Relaxed structures from a DFT study of SiH adsorbed on W(110)

They can include metastable forms and reference structures, such as a clean host or a free molecule. Learned potentials proposed many of the starting structures, and made any amorphous part.

A slab (HSiW64), relaxed in rev-vdW-DF2 with the first 32 atoms held:
66
Lattice="10.9878 0 0 -3.6626 10.3594 0 0 0 22.5" pbc="T T F"
W 0 0 6
W 2.747 0 6
W 5.494 0 6
W 8.241 0 6
W -0.916 2.59 6
W 1.831 2.59 6
W 4.578 2.59 6
W 7.325 2.59 6
W -1.831 5.18 6
W 0.916 5.18 6
W 3.663 5.18 6
W 6.41 5.18 6
W -2.747 7.769 6
W 0 7.769 6
W 2.747 7.769 6
W 5.494 7.769 6
W 0.916 1.295 8.243
W 3.663 1.295 8.243
W 6.41 1.295 8.243
W 9.156 1.295 8.243
W 0 3.885 8.243
W 2.747 3.885 8.243
W 5.494 3.885 8.243
W 8.241 3.885 8.243
W -0.916 6.475 8.243
W 1.831 6.475 8.243
W 4.578 6.475 8.243
W 7.325 6.475 8.243
W -1.831 9.064 8.243
W 0.916 9.064 8.243
W 3.663 9.064 8.243
W 6.41 9.064 8.243
W 0.015 0.022 10.454
W 2.757 -0.001 10.489
W 8.248 -0.001 10.498
W -0.92 2.599 10.488
W 1.831 2.59 10.487
W 4.582 2.58 10.489
W 7.325 2.59 10.488
W 0.905 5.18 10.488
W 3.647 5.158 10.454
W 6.403 5.181 10.498
W 9.141 5.191 10.496
W -2.75 7.776 10.498
W 0 7.769 10.488
W 2.75 7.764 10.498
W 5.494 7.77 10.493
W 1.847 10.348 10.496
W 0.914 1.293 12.636
W 2.748 3.886 12.636
W 3.667 1.292 12.655
W 6.424 1.275 12.658
W 9.149 1.312 12.657
W -0.005 3.888 12.655
W 5.501 3.867 12.657
W 8.226 3.904 12.657
W 4.523 6.397 12.661
W -0.939 6.482 12.657
W 1.812 6.476 12.657
W 7.298 6.494 12.736
W 3.69 9.045 12.737
W -1.812 9.063 12.657
W 0.939 9.057 12.658
W 6.464 9.143 12.661
Si 5.493 7.77 14.471
H 5.496 7.767 15.97

A slab (HSiW64), relaxed in rev-vdW-DF2 with the first 32 atoms held:
66
Lattice="10.9878 0 0 -3.6626 10.3594 0 0 0 22.5" pbc="T T F"
W 0 0 6
W 2.747 0 6
W 5.494 0 6
W 8.241 0 6
W -0.916 2.59 6
W 1.831 2.59 6
W 4.578 2.59 6
W 7.325 2.59 6
W -1.831 5.18 6
W 0.916 5.18 6
W 3.663 5.18 6
W 6.41 5.18 6
W -2.747 7.769 6
W 0 7.769 6
W 2.747 7.769 6
W 5.494 7.769 6
W 0.916 1.295 8.243
W 3.663 1.295 8.243
W 6.41 1.295 8.243
W 9.156 1.295 8.243
W 0 3.885 8.243
W 2.747 3.885 8.243
W 5.494 3.885 8.243
W 8.241 3.885 8.243
W -0.916 6.475 8.243
W 1.831 6.475 8.243
W 4.578 6.475 8.243
W 7.325 6.475 8.243
W -1.831 9.064 8.243
W 0.916 9.064 8.243
W 3.663 9.064 8.243
W 6.41 9.064 8.243
W 0.007 0.012 10.474
W 1.831 2.589 10.494
W 4.581 2.583 10.49
W 7.326 2.59 10.484
W 10.069 2.596 10.49
W 0.908 5.182 10.491
W 3.652 5.166 10.468
W 6.401 5.184 10.493
W 9.147 5.189 10.494
W -2.743 7.778 10.491
W 0.003 7.769 10.487
W 2.754 7.763 10.496
W 5.501 7.768 10.479
W -0.91 10.358 10.493
W 1.84 10.352 10.491
W 4.581 10.356 10.496
W 0.915 1.294 12.65
W 2.739 3.874 12.642
W 5.496 3.867 12.643
W 3.664 1.29 12.657
W 6.422 1.29 12.655
W 9.152 1.324 12.655
W -0.007 3.886 12.659
W 8.23 3.893 12.659
W 4.548 6.433 12.687
W -0.927 6.476 12.657
W 1.812 6.471 12.653
W 7.315 6.475 12.717
W -1.815 9.058 12.652
W 0.935 9.059 12.655
W 3.68 9.088 12.685
W 6.433 9.122 12.671
H 4.256 6.828 14.506
Si 5.731 7.659 14.565
